Relaxed structures: Pnma Sr3SiO(010) on P3221 SiO2(10-11)

2 cells of Sr3SiO(010) on 3 of SiO2(10-11), with [10-1] along [1-10-1]; the film is strained by +2.7% and −3.8% in the plane and +0.3% along its normal. The learned potential PET-MAD placed the film on the substrate, for up to three pairs of terminations. DFT then relaxed up to 6 Å on each side of the interface, with the rest of the substrate held and the rest of the film rigid, and the same atoms of each slab alone.

The interface (128 O, 74 Si and 60 Sr atoms), relaxed in r2SCAN+rVV10:
262
Lattice="-7.311 -6.8404 0 7.311 -6.8404 0 0 0 57.6" pbc="T T F"
O -4.094 -6.699 6.601
O 0.78 -6.699 6.601
O 5.654 -6.699 6.601
O -1.694 -8.196 6.748
O 3.18 -8.196 6.748
O 0.743 -1.355 6.748
Si -2.732 -6.988 7.211
Si 2.142 -6.988 7.211
Si 7.016 -6.988 7.211
O -3.172 -10.364 7.333
O 1.702 -10.364 7.333
O -0.735 -3.524 7.333
Si -1.994 -9.377 7.791
Si 2.88 -9.377 7.791
Si 0.443 -2.537 7.791
O 0.51 -12.634 7.945
O -1.927 -5.794 7.945
O 2.947 -5.794 7.945
Si 0.67 -11.102 8.338
Si -1.767 -4.262 8.338
Si 3.107 -4.262 8.338
O -0.741 -10.239 8.355
O -3.178 -3.399 8.355
O 1.696 -3.399 8.355
O -2.891 -8.199 8.79
O 1.983 -8.199 8.79
O -0.454 -1.358 8.79
O 1.455 -11.072 9.787
O -0.982 -4.232 9.787
O 3.892 -4.232 9.787
Si -3.702 -7.757 10.18
Si 1.172 -7.757 10.18
Si 6.046 -7.757 10.18
O -3.898 -6.143 10.159
O 0.976 -6.143 10.159
O 5.85 -6.143 10.159
O -5.158 -8.42 10.381
O -0.284 -8.42 10.381
O 4.59 -8.42 10.381
Si -4.792 -4.936 10.798
Si 0.082 -4.936 10.798
Si 4.956 -4.936 10.798
O -1.33 -10.636 11.377
O -2.744 -8.309 11.356
O 2.13 -8.309 11.356
O -3.767 -3.795 11.377
O 1.107 -3.795 11.377
O -0.307 -1.468 11.356
Si -1.305 -9.024 11.503
Si 3.569 -9.024 11.503
Si 1.132 -2.183 11.503
O -5.636 -5.576 12.013
O -0.762 -5.576 12.013
O 4.112 -5.576 12.013
O -0.762 -8.64 12.972
O 4.112 -8.64 12.972
O 1.675 -1.8 12.972
Si 1.132 -12.033 13.482
Si -1.305 -5.192 13.482
Si 3.569 -5.192 13.482
O 1.107 -10.421 13.608
O -1.33 -3.581 13.608
O 3.544 -3.581 13.608
O -0.345 -12.648 13.677
O -2.782 -5.807 13.677
O 2.092 -5.807 13.677
Si -4.701 -9.226 14.153
Si 0.173 -9.226 14.153
Si -2.264 -2.385 14.153
O -5.219 -5.804 14.63
O -0.345 -5.804 14.63
O 4.529 -5.804 14.63
O -3.767 -8.031 14.698
O 1.107 -8.031 14.698
O 5.981 -8.031 14.698
Si -3.742 -6.419 14.825
Si 1.132 -6.419 14.825
Si 6.006 -6.419 14.825
O -0.762 -9.812 15.335
O 4.112 -9.812 15.335
O 1.675 -2.971 15.335
O -0.762 -12.876 16.293
O -3.199 -6.035 16.293
O 1.675 -6.035 16.293
Si -1.305 -9.428 16.803
Si 3.569 -9.428 16.803
Si 1.132 -2.588 16.803
O -6.204 -7.816 16.93
O -1.33 -7.816 16.93
O 3.544 -7.816 16.93
O -2.782 -10.043 16.998
O 2.092 -10.043 16.998
O -0.345 -3.202 16.998
Si 0.173 -13.462 17.475
Si -2.264 -6.621 17.475
Si 2.61 -6.621 17.475
O 1.107 -12.267 18.02
O -0.345 -10.04 17.951
O -1.33 -5.426 18.02
O 3.544 -5.426 18.02
O -2.782 -3.2 17.951
O 2.092 -3.2 17.951
Si 1.132 -10.655 18.146
Si -1.305 -3.814 18.146
Si 3.569 -3.814 18.146
O -3.199 -7.207 18.656
O 1.675 -7.207 18.656
O 6.549 -7.207 18.656
O -3.199 -10.271 19.615
O 1.675 -10.271 19.615
O -0.762 -3.431 19.615
Si 1.105 -6.874 20.135
Si -3.723 -6.831 20.127
Si 6.024 -6.85 20.142
O -1.33 -12.076 20.224
O -0.335 -7.598 20.197
O -3.739 -5.216 20.214
O -5.183 -7.476 20.342
O 4.559 -7.466 20.407
O 0.927 -5.29 20.427
Si -2.279 -10.909 20.788
Si 2.633 -10.874 20.766
Si 0.063 -3.998 20.878
O 2.098 -7.465 21.272
O -2.73 -7.424 21.253
O -0.307 -0.597 21.283
O -1.358 -9.722 21.361
O 3.544 -9.69 21.359
Si -1.283 -8.112 21.399
O 1.091 -2.847 21.367
Si 3.57 -8.081 21.534
Si 1.16 -1.233 21.492
O 1.685 -11.53 21.9
O 4.105 -4.721 21.959
O -1.015 -4.333 22.038
O -0.612 -7.669 22.787
O 4.054 -7.754 23.041
O -5.612 -7.677 22.962
Si 1.125 -11.157 23.349
O -3.618 -9.392 23.274
Si 3.556 -4.155 23.367
O -0.416 -11.672 23.463
O 1.236 -9.531 23.567
Si -1.456 -4.083 23.578
O 2.064 -4.681 23.671
O -1.316 -2.499 23.945
Si 0.256 -8.251 24.01
Si -4.457 -8.202 23.997
O -2.954 -4.512 23.955
Si 4.877 -8.232 24.37
O -3.48 -6.965 24.368
O 1.255 -7.026 24.49
O -0.469 -4.981 24.479
O -5.349 -5.044 24.555
O 4.489 -4.678 24.628
Si 1.05 -5.409 24.731
Si -1.285 -12.09 24.772
O 5.785 -6.897 24.814
Si -3.751 -5.472 25.066
O -0.554 -8.813 25.236
O -5.122 -8.759 25.328
O 3.937 -8.592 25.618
O -0.494 -11.767 26.112
Sr 1.618 -9.863 26.247
Sr -6.64 -7.178 26.227
O 1.431 -5.064 26.246
Sr 3.386 -6.401 26.496
Sr -1.913 -8.277 26.998
Sr 2.387 -3.104 27.331
Si -3.711 -5.468 27.424
Sr 0.006 -5.285 28.442
Sr 4.395 -9.037 28.504
Sr -0.358 -11.748 28.584
Si 0.529 -8.499 28.828
Si 0.088 -1.876 28.928
Si 4.006 -5.063 29.071
Sr -4.995 -6.853 30.436
Sr 2.298 -6.819 30.854
O 0.338 -12.032 31.023
Sr 1.939 -10.191 31.043
Sr 2.044 -3.368 31.014
O 3.982 -8.754 31.054
O 0.263 -5.228 31.095
O -3.406 -8.527 31.271
Sr 5.909 -6.99 31.289
Sr -1.747 -10.37 31.381
Sr -1.343 -7.107 31.385
Sr -1.492 -3.518 31.57
Sr 0.732 -12.011 33.644
Si 0.316 -8.709 33.645
Sr -3.774 -8.588 33.644
Sr 3.537 -8.588 33.644
Si -3.372 -5.289 33.646
Si 3.939 -5.289 33.646
Sr 0.733 -5.17 33.644
Si 0.315 -1.869 33.645
Sr -1.718 -10.508 35.869
Sr -1.325 -7.089 35.876
Sr 5.986 -7.089 35.876
Sr -1.718 -3.668 35.869
O 0.307 -12.032 36.164
O -3.345 -8.613 36.167
O 3.966 -8.613 36.167
O 0.307 -5.192 36.164
Sr 1.946 -10.139 36.455
Sr -4.978 -6.72 36.458
Sr 2.333 -6.72 36.458
Sr 1.946 -3.299 36.455
Sr -0.118 -12.056 38.686
Sr -2.92 -8.638 38.686
Sr 4.391 -8.638 38.686
Si 0.306 -8.514 38.684
Sr -0.118 -5.215 38.686
Si -3.325 -5.099 38.685
Si 3.986 -5.099 38.685
Si 0.306 -1.674 38.684
Sr 1.944 -10.139 40.916
Sr -4.98 -6.721 40.911
Sr 2.331 -6.721 40.911
Sr 1.944 -3.299 40.916
O 0.309 -12.033 41.207
O -3.347 -8.613 41.205
O 3.964 -8.613 41.205
O 0.309 -5.192 41.207
Sr -1.721 -10.511 41.502
Sr -1.326 -7.091 41.495
Sr 5.986 -7.091 41.495
Sr -1.721 -3.671 41.502
Sr 0.732 -12.011 43.727
Si 0.316 -8.709 43.727
Sr -3.774 -8.588 43.727
Sr 3.537 -8.588 43.727
Si -3.372 -5.289 43.728
Si 3.939 -5.289 43.728
Sr 0.733 -5.17 43.727
Si 0.315 -1.869 43.727
Sr -1.716 -10.527 45.933
Sr -1.318 -7.077 45.925
Sr 5.993 -7.077 45.925
Sr -1.716 -3.686 45.933
O 0.251 -12.034 46.187
O 0.25 -5.193 46.187
O -3.314 -8.609 46.278
O 3.997 -8.609 46.278
Sr 1.915 -10.192 46.594
Sr -5.062 -6.748 46.597
Sr 2.249 -6.748 46.597
Sr 1.915 -3.351 46.594
Sr -2.741 -8.649 48.748
Sr 4.57 -8.649 48.748
Si 0.345 -8.483 48.666
Si -3.564 -5.026 48.745
Si 3.747 -5.026 48.745
Si 0.345 -1.643 48.666
Sr -0.511 -12.06 49.078
Sr -0.511 -5.22 49.078
Sr 1.862 -10.201 50.839
Sr -5.234 -6.765 50.778
Sr 2.077 -6.765 50.778
Sr 1.862 -3.361 50.839
O 0.672 -11.982 51.081
O 0.672 -5.142 51.081

The strained slab of Pnma Sr3SiO(010) alone (20 O, 20 Si and 60 Sr atoms), relaxed in r2SCAN+rVV10:
100
Lattice="-7.311 -6.8404 0 7.311 -6.8404 0 0 0 38.4" pbc="T T F"
O 0.54 -12.232 6.831
Sr 6.169 -6.829 6.84
Sr -4.628 -5.877 6.828
O 0.638 -5.513 6.922
Sr 1.316 -7.602 6.997
Sr 2.032 -3.805 7.074
Sr -0.444 -5.211 8.984
Sr 0.144 -11.559 9.061
Si 4.082 -5.327 9.114
Si 0.298 -1.819 9.147
Sr 4.254 -8.87 9.227
Sr -2.867 -8.621 9.194
Si -3.486 -5.174 9.562
Si 0.184 -8.505 9.666
Sr 2.035 -3.477 11.329
Sr -5.234 -6.917 11.401
Sr 2.16 -6.808 11.373
Sr 2.056 -10.271 11.627
O 0.291 -12.023 11.748
O -3.387 -8.661 11.661
O 3.962 -8.62 11.686
Sr 5.836 -6.926 11.803
O 0.278 -5.17 11.751
Sr -1.592 -10.38 12.035
Sr -1.482 -6.943 12.005
Sr -1.58 -3.549 12.066
Sr 0.716 -11.998 14.224
Si 0.299 -8.696 14.224
Sr -3.791 -8.574 14.224
Sr 3.52 -8.574 14.224
Si -3.389 -5.275 14.225
Si 3.922 -5.275 14.225
Sr 0.716 -5.157 14.224
Si 0.299 -1.856 14.224
Sr -1.735 -10.495 16.449
Sr -1.735 -3.655 16.449
Sr -1.342 -7.075 16.455
Sr 5.969 -7.075 16.455
O 0.29 -12.019 16.743
O -3.362 -8.6 16.746
O 3.949 -8.6 16.746
O 0.291 -5.179 16.743
Sr 1.93 -10.126 17.034
Sr -4.995 -6.706 17.037
Sr 2.316 -6.706 17.037
Sr 1.93 -3.285 17.034
Sr -0.135 -12.042 19.265
Sr -2.937 -8.625 19.266
Sr 4.374 -8.625 19.266
Si 0.29 -8.501 19.264
Sr -0.135 -5.202 19.265
Si -3.341 -5.086 19.264
Si 3.97 -5.086 19.264
Si 0.29 -1.661 19.264
Sr 1.928 -10.126 21.495
Sr -4.997 -6.707 21.491
Sr 2.315 -6.707 21.491
Sr 1.928 -3.285 21.495
O 0.292 -12.019 21.786
O -3.364 -8.6 21.784
O 3.947 -8.6 21.784
O 0.292 -5.179 21.786
Sr -1.738 -10.498 22.081
Sr -1.342 -7.078 22.074
Sr 5.969 -7.078 22.074
Sr -1.738 -3.657 22.081
Sr 0.716 -11.998 24.306
Si 0.299 -8.696 24.306
Sr -3.791 -8.574 24.306
Sr 3.52 -8.574 24.306
Si -3.389 -5.275 24.307
Si 3.922 -5.275 24.307
Sr 0.716 -5.157 24.306
Si 0.299 -1.856 24.306
Sr -1.732 -10.514 26.512
Sr -1.335 -7.064 26.504
Sr 5.976 -7.064 26.504
Sr -1.732 -3.673 26.512
O 0.234 -12.02 26.767
O 0.234 -5.18 26.767
O -3.331 -8.596 26.857
O 3.98 -8.596 26.857
Sr 1.898 -10.179 27.174
Sr -5.078 -6.735 27.176
Sr 2.233 -6.735 27.176
Sr 1.898 -3.338 27.174
Si 0.328 -8.47 29.246
Si 0.328 -1.629 29.246
Sr -2.758 -8.636 29.327
Sr 4.553 -8.636 29.327
Si -3.58 -5.013 29.325
Si 3.731 -5.013 29.325
Sr -0.528 -12.047 29.657
Sr -0.528 -5.207 29.657
Sr 1.845 -10.188 31.418
Sr -5.251 -6.752 31.357
Sr 2.06 -6.752 31.357
Sr 1.845 -3.348 31.418
O 0.655 -11.969 31.661
O 0.655 -5.128 31.661
